Relaxed structures from a DFT study of the Ni vacancy on Si-terminated MnP-type NiSi(011)

They can include metastable forms and reference structures, such as a clean host or a free molecule. Learned potentials proposed many of the starting structures, and made any amorphous part.

A slab (Ni95Si112), relaxed in r2SCAN with the first 80 atoms held:
207
Lattice="10.2218 -12.9937 0 10.2218 12.9937 0 0 0 24" pbc="T T F"
Si 11.136 -11.628 6.5
Si 6.753 -8.38 6.5
Si 11.863 -8.38 6.5
Si 6.025 -5.131 6.5
Si 11.136 -5.131 6.5
Si 16.246 -5.131 6.5
Si 1.642 -1.883 6.5
Si 6.753 -1.883 6.5
Si 11.863 -1.883 6.5
Si 16.974 -1.883 6.5
Si 6.025 1.366 6.5
Si 11.136 1.366 6.5
Si 16.246 1.366 6.5
Si 6.753 4.614 6.5
Si 11.863 4.614 6.5
Si 11.136 7.862 6.5
Si 9.308 -9.972 7.456
Si 8.58 -6.723 7.456
Si 13.691 -6.723 7.456
Si 4.197 -3.475 7.456
Si 9.308 -3.475 7.456
Si 14.419 -3.475 7.456
Si 3.469 -0.227 7.456
Si 8.58 -0.227 7.456
Si 13.691 -0.227 7.456
Si 18.802 -0.227 7.456
Si 4.197 3.022 7.456
Si 9.308 3.022 7.456
Si 14.419 3.022 7.456
Si 8.58 6.27 7.456
Si 13.691 6.27 7.456
Si 9.308 9.519 7.456
Ni 10.261 -8.023 8.236
Ni 7.627 -4.775 8.236
Ni 12.738 -4.775 8.236
Ni 5.15 -1.527 8.236
Ni 10.261 -1.527 8.236
Ni 15.372 -1.527 8.236
Ni 2.516 1.722 8.236
Ni 7.627 1.722 8.236
Ni 12.738 1.722 8.236
Ni 17.849 1.722 8.236
Ni 5.15 4.97 8.236
Ni 10.261 4.97 8.236
Ni 15.372 4.97 8.236
Ni 7.627 8.219 8.236
Ni 12.738 8.219 8.236
Ni 10.261 11.467 8.236
Ni 10.183 -11.855 8.587
Ni 7.706 -8.607 8.587
Ni 12.816 -8.607 8.587
Ni 5.072 -5.358 8.587
Ni 10.183 -5.358 8.587
Ni 15.293 -5.358 8.587
Ni 2.595 -2.11 8.587
Ni 7.706 -2.11 8.587
Ni 12.816 -2.11 8.587
Ni 17.927 -2.11 8.587
Ni 5.072 1.138 8.587
Ni 10.183 1.138 8.587
Ni 15.293 1.138 8.587
Ni 7.706 4.387 8.587
Ni 12.816 4.387 8.587
Ni 10.183 7.635 8.587
Si 11.136 -9.907 9.367
Si 6.753 -6.659 9.367
Si 11.863 -6.659 9.367
Si 6.025 -3.41 9.367
Si 11.136 -3.41 9.367
Si 16.246 -3.41 9.367
Si 1.642 -0.162 9.367
Si 6.753 -0.162 9.367
Si 11.863 -0.162 9.367
Si 16.974 -0.162 9.367
Si 6.025 3.087 9.367
Si 11.136 3.087 9.367
Si 16.246 3.087 9.367
Si 6.753 6.335 9.367
Si 11.863 6.335 9.367
Si 11.136 9.584 9.367
Si 9.31 -8.32 10.328
Si 8.591 -5.078 10.337
Si 13.698 -5.074 10.335
Si 4.193 -1.827 10.344
Si 9.301 -1.833 10.337
Si 14.414 -1.829 10.338
Si 3.505 1.42 10.312
Si 8.589 1.417 10.332
Si 13.699 1.419 10.333
Si 18.812 1.414 10.321
Si 4.199 4.673 10.329
Si 9.302 4.667 10.334
Si 14.417 4.667 10.338
Si 8.593 7.917 10.336
Si 13.699 7.923 10.343
Si 9.29 11.165 10.326
Ni 10.248 -12.886 11.118
Ni 7.623 -9.64 11.063
Ni 12.743 -9.631 11.095
Ni 5.15 -6.4 11.14
Ni 10.258 -6.401 11.148
Ni 15.366 -6.393 11.132
Ni 7.634 -3.149 11.14
Ni 12.743 -3.147 11.138
Ni 17.85 -3.149 11.131
Ni 10.259 0.1 11.129
Ni 15.37 0.106 11.131
Ni 12.745 3.35 11.13
Ni 7.633 3.35 11.129
Ni 10.257 6.595 11.136
Ni 2.52 -3.141 11.164
Ni 5.15 0.106 11.154
Ni 7.717 -6.972 11.445
Ni 12.831 -6.965 11.446
Ni 5.07 -3.725 11.444
Ni 10.177 -3.723 11.448
Ni 15.285 -3.717 11.446
Ni 2.604 -0.469 11.447
Ni 7.715 -0.473 11.439
Ni 12.827 -0.472 11.441
Ni 10.176 2.776 11.44
Ni 15.288 2.784 11.444
Ni 7.713 6.026 11.441
Ni 12.826 6.024 11.444
Ni 10.157 -10.215 11.492
Ni 17.955 -0.446 11.469
Ni 5.063 2.787 11.45
Ni 10.173 9.282 11.453
Si 1.656 1.47 12.067
Si 11.188 -8.277 12.234
Si 6.732 -5.038 12.224
Si 11.84 -5.033 12.226
Si 6.048 -1.782 12.221
Si 11.167 -1.786 12.216
Si 16.283 -1.776 12.209
Si 6.735 1.468 12.208
Si 11.841 1.462 12.209
Si 16.954 1.469 12.198
Si 6.054 4.714 12.215
Si 11.165 4.706 12.213
Si 16.297 4.705 12.241
Si 6.713 7.952 12.222
Si 11.829 7.951 12.227
Si 11.137 11.241 12.204
Si 8.493 -9.919 13.173
Si 9.284 -6.811 13.282
Si 14.398 -6.793 13.269
Si 3.512 -3.571 13.272
Si 8.603 -3.558 13.274
Si 13.72 -3.548 13.272
Si 19.602 -0.355 13.327
Si 4.137 -0.292 13.297
Si 9.293 -0.306 13.255
Si 14.411 -0.296 13.266
Si 8.597 2.941 13.264
Si 13.719 2.947 13.26
Si 3.442 2.964 13.252
Si 9.283 6.176 13.268
Si 14.4 6.194 13.267
Si 8.57 9.397 13.253
Ni 2.476 -1.67 13.835
Ni 5.167 1.645 13.91
Ni 15.423 1.644 13.943
Si 10.349 -11.22 14.035
Ni 12.716 -8.103 13.992
Ni 5.187 -4.868 13.972
Ni 10.292 -4.881 13.981
Ni 15.401 -4.864 13.986
Ni 7.603 -1.616 13.96
Ni 12.716 -1.614 13.963
Ni 17.826 -1.609 13.951
Ni 10.296 1.628 13.952
Ni 7.593 4.87 13.963
Ni 12.712 4.876 13.957
Ni 10.28 8.093 13.977
Ni 7.59 -8.077 14.052
Ni 17.98 1.03 14.142
Ni 2.434 1.08 14.082
Ni 10.156 10.676 14.086
Ni 10.232 -8.819 14.186
Ni 7.665 -5.494 14.213
Ni 12.776 -5.495 14.212
Ni 5.118 -2.247 14.203
Ni 10.224 -2.249 14.197
Ni 15.347 -2.232 14.194
Ni 7.675 0.997 14.19
Ni 12.782 0.998 14.188
Ni 5.1 4.241 14.181
Ni 10.226 4.231 14.191
Ni 15.339 4.244 14.211
Ni 7.653 7.482 14.207
Ni 12.773 7.498 14.215
Si 5.981 -0.288 14.93
Si 16.263 -0.266 14.938
Si 11.858 9.503 14.871
Si 5.96 -6.781 14.995
Si 11.1 -6.844 14.969
Si 6.791 -3.544 14.982
Si 11.902 -3.549 14.962
Si 17.023 -3.539 14.97
Si 11.101 -0.3 14.962
Si 6.766 2.931 14.956
Si 11.905 2.938 14.967
Si 17.023 2.929 15.017
Si 5.98 6.175 14.974
Si 11.1 6.174 14.961
Si 12.108 -9.982 15.261

A slab (Ni95Si112), relaxed in r2SCAN with the first 80 atoms held:
207
Lattice="10.2218 -12.9937 0 10.2218 12.9937 0 0 0 24" pbc="T T F"
Si 11.136 -11.628 6.5
Si 6.753 -8.38 6.5
Si 11.863 -8.38 6.5
Si 6.025 -5.131 6.5
Si 11.136 -5.131 6.5
Si 16.246 -5.131 6.5
Si 1.642 -1.883 6.5
Si 6.753 -1.883 6.5
Si 11.863 -1.883 6.5
Si 16.974 -1.883 6.5
Si 6.025 1.366 6.5
Si 11.136 1.366 6.5
Si 16.246 1.366 6.5
Si 6.753 4.614 6.5
Si 11.863 4.614 6.5
Si 11.136 7.862 6.5
Si 9.308 -9.972 7.456
Si 8.58 -6.723 7.456
Si 13.691 -6.723 7.456
Si 4.197 -3.475 7.456
Si 9.308 -3.475 7.456
Si 14.419 -3.475 7.456
Si 3.469 -0.227 7.456
Si 8.58 -0.227 7.456
Si 13.691 -0.227 7.456
Si 18.802 -0.227 7.456
Si 4.197 3.022 7.456
Si 9.308 3.022 7.456
Si 14.419 3.022 7.456
Si 8.58 6.27 7.456
Si 13.691 6.27 7.456
Si 9.308 9.519 7.456
Ni 10.261 -8.023 8.236
Ni 7.627 -4.775 8.236
Ni 12.738 -4.775 8.236
Ni 5.15 -1.527 8.236
Ni 10.261 -1.527 8.236
Ni 15.372 -1.527 8.236
Ni 2.516 1.722 8.236
Ni 7.627 1.722 8.236
Ni 12.738 1.722 8.236
Ni 17.849 1.722 8.236
Ni 5.15 4.97 8.236
Ni 10.261 4.97 8.236
Ni 15.372 4.97 8.236
Ni 7.627 8.219 8.236
Ni 12.738 8.219 8.236
Ni 10.261 11.467 8.236
Ni 10.183 -11.855 8.587
Ni 7.706 -8.607 8.587
Ni 12.816 -8.607 8.587
Ni 5.072 -5.358 8.587
Ni 10.183 -5.358 8.587
Ni 15.293 -5.358 8.587
Ni 2.595 -2.11 8.587
Ni 7.706 -2.11 8.587
Ni 12.816 -2.11 8.587
Ni 17.927 -2.11 8.587
Ni 5.072 1.138 8.587
Ni 10.183 1.138 8.587
Ni 15.293 1.138 8.587
Ni 7.706 4.387 8.587
Ni 12.816 4.387 8.587
Ni 10.183 7.635 8.587
Si 11.136 -9.907 9.367
Si 6.753 -6.659 9.367
Si 11.863 -6.659 9.367
Si 6.025 -3.41 9.367
Si 11.136 -3.41 9.367
Si 16.246 -3.41 9.367
Si 1.642 -0.162 9.367
Si 6.753 -0.162 9.367
Si 11.863 -0.162 9.367
Si 16.974 -0.162 9.367
Si 6.025 3.087 9.367
Si 11.136 3.087 9.367
Si 16.246 3.087 9.367
Si 6.753 6.335 9.367
Si 11.863 6.335 9.367
Si 11.136 9.584 9.367
Si 9.307 -8.334 10.334
Si 8.595 -5.098 10.339
Si 13.692 -5.08 10.335
Si 4.176 -1.836 10.337
Si 9.302 -1.837 10.333
Si 14.408 -1.834 10.332
Si 8.586 1.417 10.331
Si 13.704 1.414 10.334
Si 18.804 1.413 10.334
Si 4.178 4.655 10.34
Si 9.302 4.67 10.33
Si 14.414 4.661 10.336
Si 8.588 7.917 10.333
Si 13.695 7.916 10.337
Si 9.309 11.173 10.341
Si 3.457 1.428 10.352
Ni 7.625 -9.644 11.15
Ni 5.145 -6.401 11.134
Ni 15.369 -6.394 11.112
Ni 2.52 -3.151 11.148
Ni 7.641 -3.164 11.127
Ni 12.742 -3.147 11.135
Ni 17.853 -3.147 11.127
Ni 5.147 0.092 11.103
Ni 10.257 0.096 11.12
Ni 15.372 0.092 11.117
Ni 12.734 3.346 11.11
Ni 7.634 3.354 11.117
Ni 10.255 6.599 11.13
Ni 10.259 -12.879 11.167
Ni 12.732 -9.642 11.159
Ni 10.262 -6.415 11.152
Ni 10.188 -10.233 11.415
Ni 12.811 -6.967 11.432
Ni 5.072 -3.731 11.437
Ni 10.179 -3.728 11.448
Ni 15.286 -3.72 11.437
Ni 7.719 -0.473 11.436
Ni 12.827 -0.468 11.444
Ni 17.934 -0.479 11.432
Ni 10.173 2.776 11.433
Ni 15.281 2.771 11.45
Ni 7.713 6.03 11.438
Ni 12.819 6.023 11.436
Ni 10.174 9.277 11.445
Ni 7.72 -6.982 11.458
Ni 2.596 -0.461 11.456
Ni 5.041 2.785 11.459
Si 6.728 -5.045 12.224
Si 11.843 -5.038 12.229
Si 6.076 -1.805 12.202
Si 11.167 -1.785 12.215
Si 16.272 -1.788 12.216
Si 16.931 1.447 12.247
Si 6.717 1.47 12.194
Si 11.826 1.459 12.204
Si 6.049 4.71 12.193
Si 11.159 4.708 12.209
Si 16.261 4.704 12.216
Si 6.722 7.962 12.218
Si 11.829 7.953 12.221
Si 11.156 11.212 12.215
Si 11.163 -8.32 12.266
Si 1.565 1.476 12.311
Si 8.712 -10.15 13.162
Si 14.415 -6.754 13.236
Si 4.242 -0.36 13.214
Si 9.291 -0.303 13.249
Si 8.599 2.948 13.244
Si 13.683 2.95 13.234
Si 9.293 -6.786 13.27
Si 3.505 -3.584 13.27
Si 8.61 -3.562 13.27
Si 13.725 -3.517 13.264
Si 14.41 -0.274 13.258
Si 19.482 -0.201 13.293
Si 9.278 6.203 13.257
Si 14.385 6.205 13.264
Si 8.599 9.479 13.263
Si 3.373 2.945 13.394
Ni 7.617 -8.153 13.904
Ni 12.753 -8.035 13.875
Ni 2.515 -1.654 13.931
Ni 5.186 1.635 13.925
Ni 7.591 4.882 13.942
Ni 5.195 -4.881 13.979
Ni 10.31 -4.87 13.991
Ni 15.411 -4.837 13.982
Ni 7.605 -1.62 13.966
Ni 12.713 -1.586 13.957
Ni 17.818 -1.572 13.96
Ni 10.283 1.637 13.953
Ni 15.371 1.658 14.005
Ni 12.691 4.884 13.959
Ni 10.275 8.133 13.964
Ni 2.706 0.925 14.086
Ni 7.672 -5.501 14.209
Ni 12.808 -5.439 14.213
Ni 5.133 -2.266 14.19
Ni 10.222 -2.239 14.196
Ni 15.337 -2.208 14.212
Ni 7.671 1.003 14.171
Ni 12.766 1.014 14.187
Ni 17.886 1.064 14.246
Ni 5.1 4.248 14.154
Ni 10.21 4.254 14.188
Ni 15.275 4.263 14.189
Ni 7.662 7.521 14.203
Ni 12.761 7.489 14.207
Ni 10.224 10.771 14.193
Ni 10.159 -8.677 14.259
Si 0.94 -0.163 14.692
Si 6.02 -6.846 14.94
Si 11.195 -6.831 14.92
Si 6.769 2.945 14.928
Si 5.978 6.187 14.946
Si 11.887 9.452 14.933
Si 6.805 -3.554 14.972
Si 11.913 -3.512 14.964
Si 17.021 -3.509 14.965
Si 5.98 -0.285 14.953
Si 11.093 -0.29 14.967
Si 16.207 -0.252 14.977
Si 11.889 2.953 14.962
Si 11.079 6.195 14.97
Si 16.86 3.003 15.067
Si 8.871 -10.008 15.559

A slab (Ni95Si112), relaxed in r2SCAN with the first 80 atoms held:
207
Lattice="10.2218 -12.9937 0 10.2218 12.9937 0 0 0 24" pbc="T T F"
Si 11.136 -11.628 6.5
Si 6.753 -8.38 6.5
Si 11.863 -8.38 6.5
Si 6.025 -5.131 6.5
Si 11.136 -5.131 6.5
Si 16.246 -5.131 6.5
Si 1.642 -1.883 6.5
Si 6.753 -1.883 6.5
Si 11.863 -1.883 6.5
Si 16.974 -1.883 6.5
Si 6.025 1.366 6.5
Si 11.136 1.366 6.5
Si 16.246 1.366 6.5
Si 6.753 4.614 6.5
Si 11.863 4.614 6.5
Si 11.136 7.862 6.5
Si 9.308 -9.972 7.456
Si 8.58 -6.723 7.456
Si 13.691 -6.723 7.456
Si 4.197 -3.475 7.456
Si 9.308 -3.475 7.456
Si 14.419 -3.475 7.456
Si 3.469 -0.227 7.456
Si 8.58 -0.227 7.456
Si 13.691 -0.227 7.456
Si 18.802 -0.227 7.456
Si 4.197 3.022 7.456
Si 9.308 3.022 7.456
Si 14.419 3.022 7.456
Si 8.58 6.27 7.456
Si 13.691 6.27 7.456
Si 9.308 9.519 7.456
Ni 10.261 -8.023 8.236
Ni 7.627 -4.775 8.236
Ni 12.738 -4.775 8.236
Ni 5.15 -1.527 8.236
Ni 10.261 -1.527 8.236
Ni 15.372 -1.527 8.236
Ni 2.516 1.722 8.236
Ni 7.627 1.722 8.236
Ni 12.738 1.722 8.236
Ni 17.849 1.722 8.236
Ni 5.15 4.97 8.236
Ni 10.261 4.97 8.236
Ni 15.372 4.97 8.236
Ni 7.627 8.219 8.236
Ni 12.738 8.219 8.236
Ni 10.261 11.467 8.236
Ni 10.183 -11.855 8.587
Ni 7.706 -8.607 8.587
Ni 12.816 -8.607 8.587
Ni 5.072 -5.358 8.587
Ni 10.183 -5.358 8.587
Ni 15.293 -5.358 8.587
Ni 2.595 -2.11 8.587
Ni 7.706 -2.11 8.587
Ni 12.816 -2.11 8.587
Ni 17.927 -2.11 8.587
Ni 5.072 1.138 8.587
Ni 10.183 1.138 8.587
Ni 15.293 1.138 8.587
Ni 7.706 4.387 8.587
Ni 12.816 4.387 8.587
Ni 10.183 7.635 8.587
Si 11.136 -9.907 9.367
Si 6.753 -6.659 9.367
Si 11.863 -6.659 9.367
Si 6.025 -3.41 9.367
Si 11.136 -3.41 9.367
Si 16.246 -3.41 9.367
Si 1.642 -0.162 9.367
Si 6.753 -0.162 9.367
Si 11.863 -0.162 9.367
Si 16.974 -0.162 9.367
Si 6.025 3.087 9.367
Si 11.136 3.087 9.367
Si 16.246 3.087 9.367
Si 6.753 6.335 9.367
Si 11.863 6.335 9.367
Si 11.136 9.584 9.367
Si 9.307 -8.351 10.338
Si 8.592 -5.086 10.332
Si 13.693 -5.081 10.329
Si 4.189 -1.842 10.332
Si 9.301 -1.831 10.332
Si 14.409 -1.839 10.328
Si 8.585 1.415 10.334
Si 13.699 1.419 10.334
Si 18.803 1.43 10.348
Si 9.307 4.662 10.331
Si 14.41 4.667 10.33
Si 8.586 7.907 10.334
Si 13.694 7.914 10.335
Si 9.294 11.141 10.332
Si 3.45 1.445 10.364
Si 4.163 4.638 10.354
Ni 10.244 -12.92 11.119
Ni 5.145 -6.394 11.128
Ni 10.257 -6.415 11.135
Ni 15.373 -6.403 11.095
Ni 2.521 -3.154 11.146
Ni 7.637 -3.158 11.125
Ni 17.846 -3.16 11.133
Ni 12.742 -3.143 11.128
Ni 5.143 0.095 11.111
Ni 10.257 0.1 11.127
Ni 15.361 0.089 11.11
Ni 12.744 3.349 11.128
Ni 7.634 3.351 11.116
Ni 10.258 6.59 11.13
Ni 7.646 -9.643 11.227
Ni 12.71 -9.636 11.238
Ni 10.176 -10.232 11.396
Ni 7.721 -6.981 11.429
Ni 12.818 -6.96 11.43
Ni 5.069 -3.73 11.436
Ni 10.174 -3.719 11.446
Ni 15.287 -3.729 11.435
Ni 2.604 -0.498 11.439
Ni 7.716 -0.472 11.441
Ni 12.823 -0.474 11.437
Ni 17.928 -0.482 11.436
Ni 10.18 2.773 11.434
Ni 15.291 2.778 11.441
Ni 7.719 6.021 11.434
Ni 12.826 6.021 11.444
Ni 10.171 9.256 11.438
Ni 5.028 2.785 11.473
Si 6.725 -5.044 12.216
Si 11.847 -5.022 12.211
Si 6.067 -1.799 12.208
Si 11.163 -1.783 12.214
Si 16.267 -1.793 12.215
Si 1.567 1.376 12.205
Si 16.917 1.436 12.21
Si 6.71 1.471 12.198
Si 11.837 1.459 12.207
Si 6.055 4.707 12.187
Si 11.166 4.705 12.215
Si 16.256 4.724 12.193
Si 6.716 7.944 12.224
Si 11.834 7.948 12.217
Si 11.146 11.196 12.21
Si 11.137 -8.227 12.339
Si 14.445 -6.752 13.217
Si 9.277 -6.704 13.232
Si 4.219 -0.345 13.228
Si 8.602 2.944 13.241
Si 8.82 -10.279 13.299
Si 3.506 -3.583 13.267
Si 8.591 -3.535 13.264
Si 13.726 -3.525 13.253
Si 9.288 -0.302 13.256
Si 14.406 -0.295 13.25
Si 19.506 -0.245 13.275
Si 13.707 2.947 13.26
Si 9.283 6.191 13.256
Si 14.415 6.181 13.277
Si 8.607 9.453 13.263
Si 3.37 2.95 13.51
Ni 11.203 -10.015 13.699
Ni 7.682 -8.185 13.884
Ni 12.777 -7.997 13.903
Ni 2.503 -1.655 13.922
Ni 17.816 -1.61 13.942
Ni 5.174 1.635 13.941
Ni 10.288 1.635 13.95
Ni 7.594 4.876 13.938
Ni 5.193 -4.884 13.968
Ni 10.296 -4.816 13.973
Ni 15.412 -4.846 13.993
Ni 7.596 -1.611 13.978
Ni 12.711 -1.598 13.956
Ni 15.382 1.63 13.964
Ni 12.712 4.876 13.965
Ni 10.286 8.117 13.962
Ni 2.641 0.917 14.097
Ni 7.655 -5.484 14.207
Ni 12.828 -5.439 14.195
Ni 5.124 -2.26 14.193
Ni 10.221 -2.233 14.198
Ni 15.328 -2.237 14.204
Ni 17.847 0.942 14.161
Ni 7.663 1.002 14.173
Ni 12.777 1.004 14.189
Ni 10.217 4.243 14.192
Ni 15.37 4.223 14.177
Ni 5.117 4.252 14.153
Ni 7.666 7.504 14.205
Ni 12.777 7.479 14.195
Ni 10.225 10.756 14.197
Si 9.82 -8.611 14.801
Si 0.919 -0.2 14.781
Si 11.18 -6.744 14.903
Si 6.776 2.944 14.932
Si 17.074 2.9 14.891
Si 11.895 9.442 14.937
Si 6.038 -6.852 14.959
Si 6.791 -3.554 14.982
Si 11.913 -3.522 14.954
Si 17.026 -3.524 14.961
Si 5.973 -0.285 14.958
Si 11.098 -0.29 14.966
Si 16.183 -0.31 14.996
Si 11.895 2.942 14.962
Si 5.982 6.178 14.961
Si 11.094 6.185 14.963

A slab (Ni95Si112), relaxed in r2SCAN with the first 80 atoms held:
207
Lattice="10.2218 -12.9937 0 10.2218 12.9937 0 0 0 24" pbc="T T F"
Si 11.136 -11.628 6.5
Si 6.753 -8.38 6.5
Si 11.863 -8.38 6.5
Si 6.025 -5.131 6.5
Si 11.136 -5.131 6.5
Si 16.246 -5.131 6.5
Si 1.642 -1.883 6.5
Si 6.753 -1.883 6.5
Si 11.863 -1.883 6.5
Si 16.974 -1.883 6.5
Si 6.025 1.366 6.5
Si 11.136 1.366 6.5
Si 16.246 1.366 6.5
Si 6.753 4.614 6.5
Si 11.863 4.614 6.5
Si 11.136 7.862 6.5
Si 9.308 -9.972 7.456
Si 8.58 -6.723 7.456
Si 13.691 -6.723 7.456
Si 4.197 -3.475 7.456
Si 9.308 -3.475 7.456
Si 14.419 -3.475 7.456
Si 3.469 -0.227 7.456
Si 8.58 -0.227 7.456
Si 13.691 -0.227 7.456
Si 18.802 -0.227 7.456
Si 4.197 3.022 7.456
Si 9.308 3.022 7.456
Si 14.419 3.022 7.456
Si 8.58 6.27 7.456
Si 13.691 6.27 7.456
Si 9.308 9.519 7.456
Ni 10.261 -8.023 8.236
Ni 7.627 -4.775 8.236
Ni 12.738 -4.775 8.236
Ni 5.15 -1.527 8.236
Ni 10.261 -1.527 8.236
Ni 15.372 -1.527 8.236
Ni 2.516 1.722 8.236
Ni 7.627 1.722 8.236
Ni 12.738 1.722 8.236
Ni 17.849 1.722 8.236
Ni 5.15 4.97 8.236
Ni 10.261 4.97 8.236
Ni 15.372 4.97 8.236
Ni 7.627 8.219 8.236
Ni 12.738 8.219 8.236
Ni 10.261 11.467 8.236
Ni 10.183 -11.855 8.587
Ni 7.706 -8.607 8.587
Ni 12.816 -8.607 8.587
Ni 5.072 -5.358 8.587
Ni 10.183 -5.358 8.587
Ni 15.293 -5.358 8.587
Ni 2.595 -2.11 8.587
Ni 7.706 -2.11 8.587
Ni 12.816 -2.11 8.587
Ni 17.927 -2.11 8.587
Ni 5.072 1.138 8.587
Ni 10.183 1.138 8.587
Ni 15.293 1.138 8.587
Ni 7.706 4.387 8.587
Ni 12.816 4.387 8.587
Ni 10.183 7.635 8.587
Si 11.136 -9.907 9.367
Si 6.753 -6.659 9.367
Si 11.863 -6.659 9.367
Si 6.025 -3.41 9.367
Si 11.136 -3.41 9.367
Si 16.246 -3.41 9.367
Si 1.642 -0.162 9.367
Si 6.753 -0.162 9.367
Si 11.863 -0.162 9.367
Si 16.974 -0.162 9.367
Si 6.025 3.087 9.367
Si 11.136 3.087 9.367
Si 16.246 3.087 9.367
Si 6.753 6.335 9.367
Si 11.863 6.335 9.367
Si 11.136 9.584 9.367
Si 9.287 -8.323 10.319
Si 8.567 -5.07 10.333
Si 13.709 -5.066 10.326
Si 4.179 -1.817 10.338
Si 9.295 -1.828 10.337
Si 14.409 -1.848 10.329
Si 8.593 1.405 10.336
Si 13.696 1.413 10.332
Si 18.817 1.393 10.332
Si 9.313 4.66 10.332
Si 14.414 4.663 10.334
Si 8.594 7.913 10.333
Si 13.702 7.912 10.333
Si 9.3 11.147 10.333
Si 3.442 1.445 10.37
Si 4.183 4.662 10.366
Ni 10.261 -12.913 11.117
Ni 7.617 -9.664 11.075
Ni 5.145 -6.4 11.134
Ni 10.243 -6.374 11.104
Ni 2.52 -3.152 11.128
Ni 17.857 -3.155 11.139
Ni 7.625 -3.14 11.147
Ni 12.738 -3.141 11.132
Ni 5.128 0.111 11.146
Ni 10.264 0.092 11.137
Ni 15.358 0.08 11.103
Ni 7.644 3.342 11.11
Ni 12.751 3.344 11.14
Ni 10.268 6.595 11.125
Ni 12.736 -9.627 11.228
Ni 15.373 -6.398 11.169
Ni 10.163 -10.222 11.42
Ni 12.85 -6.926 11.423
Ni 5.058 -3.712 11.444
Ni 10.165 -3.727 11.436
Ni 15.29 -3.732 11.446
Ni 7.708 -0.471 11.449
Ni 12.828 -0.478 11.444
Ni 17.936 -0.484 11.444
Ni 10.193 2.766 11.436
Ni 15.281 2.768 11.441
Ni 7.729 6.017 11.429
Ni 12.834 6.021 11.441
Ni 10.18 9.269 11.447
Ni 7.717 -6.974 11.457
Ni 2.591 -0.46 11.463
Ni 5.049 2.777 11.457
Si 11.135 -8.204 12.091
Si 6.717 -5.034 12.208
Si 11.835 -5.015 12.205
Si 6.034 -1.772 12.219
Si 11.168 -1.796 12.22
Si 16.269 -1.793 12.207
Si 16.895 1.419 12.213
Si 6.72 1.471 12.213
Si 11.854 1.456 12.218
Si 6.08 4.698 12.196
Si 11.174 4.706 12.207
Si 16.278 4.697 12.208
Si 6.742 7.949 12.209
Si 11.841 7.953 12.216
Si 11.169 11.199 12.227
Si 1.53 1.423 12.306
Si 8.555 -10.139 13.115
Si 8.621 2.925 13.235
Si 9.309 6.187 13.249
Si 14.314 -6.968 13.331
Si 9.321 -6.806 13.302
Si 3.486 -3.551 13.265
Si 8.614 -3.573 13.274
Si 13.71 -3.598 13.263
Si 4.146 -0.272 13.292
Si 9.303 -0.331 13.26
Si 14.409 -0.309 13.257
Si 19.508 -0.319 13.264
Si 13.747 2.929 13.279
Si 14.417 6.166 13.27
Si 8.611 9.427 13.274
Si 3.499 3.056 13.444
Ni 11.549 -9.644 13.666
Ni 7.663 -8.149 13.947
Ni 5.178 -4.881 13.949
Ni 15.389 -4.945 13.908
Ni 17.812 -1.642 13.949
Ni 10.306 1.61 13.948
Ni 7.649 4.855 13.945
Ni 10.278 -4.899 13.953
Ni 12.721 -1.652 13.966
Ni 2.482 -1.618 13.998
Ni 7.6 -1.636 13.955
Ni 5.196 1.647 13.965
Ni 15.422 1.615 14.024
Ni 12.723 4.86 13.955
Ni 10.302 8.118 13.97
Ni 12.755 -5.585 14.15
Ni 10.119 -11.402 14.16
Ni 7.664 -5.517 14.176
Ni 10.233 -2.264 14.205
Ni 15.324 -2.278 14.179
Ni 5.106 -2.248 14.203
Ni 2.556 1.035 14.21
Ni 7.693 0.978 14.173
Ni 12.792 0.981 14.201
Ni 17.861 0.971 14.181
Ni 5.225 4.198 14.172
Ni 10.236 4.234 14.185
Ni 15.394 4.22 14.205
Ni 7.674 7.472 14.19
Ni 12.79 7.483 14.191
Ni 10.231 10.743 14.209
Si 11.429 -7.426 14.496
Si 6.787 -3.576 14.947
Si 11.891 -3.63 14.916
Si 16.981 -3.595 14.931
Si 5.994 -0.293 14.932
Si 5.998 6.147 14.918
Si 9.604 -9.068 15.034
Si 6.016 -6.828 14.962
Si 0.89 -0.267 14.969
Si 11.117 -0.323 14.962
Si 16.202 -0.34 14.97
Si 6.866 2.909 14.992
Si 11.908 2.927 14.952
Si 17.128 2.939 15.048
Si 11.113 6.177 14.96
Si 11.908 9.429 14.975
